Relaxed structures: OsTlCl6

In OsTlCl6, every Cl atom was replaced by Br or I. Each began in the structure of OsTlCl6, and the atoms and the lattice relaxed within its symmetry.

OsTlBr6 (R-3m), held on the lattice of OsTlCl6, spin-polarized, relaxed in PBEsol (VASP):
{"group": "R-3m", "cell": {"a": 9.411, "c": 8.047}, "sites": [["Br", "18h", 0.0898, 0.5449, 0.3382], ["Os", "3b", 0, 0, 0.5], ["Tl", "3a", 0, 0, 0]]}
